Relaxed surfaces of RuP4 (C2/c)

Miller indices refer to the conventional cell with roughly a = 5.2 Å, b = 10.7 Å, c = 11.4 Å, beta = 91.1°. A slab's termination, or an adsorbate's site, needn't be the most stable one. Unless it was free, the lattice is the bulk crystal's, which may come from another functional.

A (001) slab (16 P and 4 Ru atoms), relaxed in r2SCAN with the first 10 atoms held:
20
Lattice="5.1327 0 0 2.5663 5.3306 0 0 0 24.1271" pbc="T T F"
P 6.122 3.668 10.116
P 3.586 1.621 10.291
Ru 0.022 0 10.672
P 4.157 3.71 11.053
P 1.62 1.663 11.228
P 4.251 0.077 12.899
P 4.108 3.402 13.229
Ru 2.594 1.717 13.516
P 6.212 3.402 13.804
P 0.937 0.077 14.134
P 1.533 1.92 7.398
P 6.721 5.247 7.46
Ru 5.245 3.627 8.011
P 3.582 1.956 8.11
P 3.584 5.303 8.339
P 3.524 1.614 15.809
P 6.179 3.648 16.052
Ru 0.119 0 16.244
P 4.11 3.607 16.651
P 1.576 1.658 16.867

A (130) slab (64 P and 16 Ru atoms), relaxed in r2SCAN:
80
Lattice="9.3643 0 0 -0.018 11.3774 0 0 0 24.6319" pbc="T T F"
P 3.698 2.677 7.061
P 0.541 5.885 7.141
P 0.528 0.542 7.22
P 3.933 0.504 7.385
P 6.715 7.943 7.35
P 0.828 8.096 7.399
P 6.906 2.118 7.818
P 3.861 6.534 7.884
Ru 9.084 2.812 8.022
Ru 5.994 5.748 8.036
Ru 6.048 0.057 8.076
Ru 2.931 8.559 8.139
P 8.284 10.956 8.32
P 2.038 3.093 8.401
P 5.339 3.52 8.417
P 8.317 5.157 8.441
P 5.252 9.189 8.431
P 2.211 10.947 8.479
P 2.173 5.282 8.6
P 8.433 8.742 8.568
P 5.713 0.569 10.233
P 8.9 2.543 10.175
P 5.707 6.084 10.175
P 2.518 7.917 10.28
P 9.012 0.333 10.389
P 2.664 2.228 10.407
P 8.947 6.279 10.419
P 5.919 8.282 10.397
Ru 4.951 2.847 10.798
Ru 1.86 0.024 10.853
Ru 1.833 5.696 10.855
Ru 8.121 8.551 10.904
P 4.099 5.14 11.32
P 1.033 9.194 11.29
P 4.035 10.996 11.304
P 7.147 3.14 11.35
P 1.163 3.47 11.455
P 7.361 10.835 11.524
P 7.367 5.314 11.569
P 4.182 8.821 11.611
P 4.642 2.585 13.021
P 1.463 0.571 13.108
P 1.457 6.092 13.063
P 7.661 7.937 13.177
P 4.789 0.411 13.328
P 7.791 2.213 13.342
P 4.725 6.266 13.311
P 1.677 8.266 13.282
Ru 0.703 2.855 13.728
Ru 6.982 0.004 13.779
Ru 6.991 5.71 13.777
Ru 3.873 8.559 13.834
P 2.905 3.124 14.235
P 9.241 5.127 14.213
P 6.16 9.178 14.225
P 9.176 11.073 14.243
P 6.306 3.489 14.352
P 3.111 10.837 14.399
P 3.117 5.322 14.456
P 9.289 8.863 14.457
P 6.651 6.124 16.032
P 0.391 2.664 16.064
P 6.613 0.459 16.153
P 3.572 2.217 16.201
P 0.507 6.249 16.191
P 3.485 7.886 16.215
P 6.786 8.313 16.231
P 0.541 0.45 16.312
Ru 5.893 2.848 16.493
Ru 2.83 5.658 16.596
Ru 9.104 8.595 16.61
Ru 2.776 11.349 16.556
P 4.963 4.872 16.747
P 1.918 9.288 16.814
P 7.996 3.31 17.233
P 4.891 10.902 17.247
P 2.109 3.463 17.282
P 8.296 10.864 17.412
P 8.283 5.522 17.491
P 5.126 8.729 17.571

A (110) slab (48 P and 12 Ru atoms), relaxed in r2SCAN with the first 20 atoms held:
60
Lattice="5.9162 0 0 -0.0095 11.3774 0 0 0 27.7455" pbc="T T F"
P 4.465 6.081 11.835
P 4.495 0.568 11.88
P 4.763 8.257 11.92
P 0.38 3.144 12.142
P 0.678 5.32 12.228
P 0.649 10.833 12.183
Ru 4.121 2.858 12.776
P 1.781 7.93 13.492
P 1.925 2.241 13.558
P 3.65 5.147 13.625
P 3.595 11.012 13.634
P 3.851 8.836 13.815
Ru 1.463 0.016 14.343
Ru 1.458 5.705 14.343
P 4.982 2.574 14.872
P 5.238 0.398 15.053
P 5.183 6.262 15.061
P 0.992 9.168 15.128
P 1.136 3.48 15.195
Ru 4.712 8.552 15.911
P 0.576 5.118 7.018
P 2.879 2.702 7.203
P 0.833 0.634 7.285
P 2.164 8.756 7.49
P 2.796 10.888 7.591
P 2.524 4.672 7.886
Ru 0.639 2.976 8.234
P 4.267 2.174 8.93
P 3.796 7.886 8.872
P 0.398 8.891 9.022
P 5.864 11.022 9.005
P 5.785 5.199 9.052
Ru 3.563 5.615 9.717
Ru 3.717 11.366 9.766
P 1.359 2.564 10.279
P 1.572 0.38 10.444
P 1.438 6.282 10.431
P 3.218 9.162 10.547
P 3.417 3.431 10.586
Ru 1.007 8.555 11.266
P 2.204 0.553 16.509
P 2.228 6.052 16.491
P 2.527 8.245 16.528
P 4.134 3.171 16.753
P 4.264 10.848 16.798
P 4.38 5.354 16.879
Ru 2.005 2.733 17.379
P 5.723 2.332 18.134
P 5.442 7.936 18.138
P 1.486 5.096 18.325
P 1.229 10.956 18.298
P 1.56 8.76 18.42
Ru 4.918 0.181 18.815
Ru 5.122 5.711 18.881
P 3.258 1.969 19.216
P 3.066 6.352 19.627
P 4.688 9.293 19.73
P 4.977 3.395 19.867
P 2.761 11.261 19.943
Ru 2.667 8.465 20.244

A (112) slab (48 P and 12 Ru atoms), relaxed in r2SCAN with the first 24 atoms held:
60
Lattice="5.9162 0 0 -1.4728 14.6502 0 0 0 25.0536" pbc="T T F"
P 3.851 1.346 10.661
P 0.649 3.926 10.656
P 2.895 11.359 10.802
P 0.766 12.197 10.977
P 4.485 4.98 11.123
P 1.283 7.56 11.118
P -0.049 10.342 11.776
P 0.992 0.775 11.889
P 3.595 3.148 11.894
P 3.353 8.058 11.941
Ru 3.239 14.453 12.106
P 1.064 13.83 12.417
Ru 1.454 2.996 12.685
Ru 3.675 10.321 12.685
P 0.37 6.812 12.953
Ru 4.112 6.189 13.264
P 3.998 12.585 13.429
P 5.229 2.845 13.476
P 1.915 5.218 13.481
P 1.484 10.3 13.594
P 4.339 1.012 14.247
P 0.152 13.083 14.252
P 0.669 8.446 14.393
P 4.456 9.284 14.569
P 4.544 0.364 7.269
P 3.354 11.071 7.594
P 0.812 0.46 7.65
P -0.584 7.517 7.914
P 0.154 5.527 8.231
P 3.115 3.666 8.27
P -0.521 11.062 8.443
P 2.356 13.221 8.404
P 4.629 2.114 8.719
Ru 0.963 2.641 8.69
Ru 3.824 5.815 9.101
Ru 0.078 13.277 9.061
P 2.448 9.813 9.227
Ru 0.23 9.116 9.671
P 1.8 0.88 9.89
P 1.628 5.746 9.856
P 4.037 8.148 9.857
P 3.795 13.236 10.111
P 2.211 2.054 14.61
P 4.953 4.621 14.801
P 3.586 7.417 15.329
P 1.25 0.252 15.456
P 3.326 12.486 15.507
P 1.125 5.09 15.567
Ru 1.216 11.541 15.719
P -1.027 10.853 16.106
Ru 4.963 0.141 16.263
Ru 1.335 7.566 16.262
Ru 1.912 3.058 16.577
P 4.081 3.852 16.662
P 1.982 9.64 16.79
P 5.626 2.313 16.862
P 2.72 0.606 17.058
P 4.904 7.553 17.162
P 1.945 13.241 17.428
P 4.06 9.602 17.743
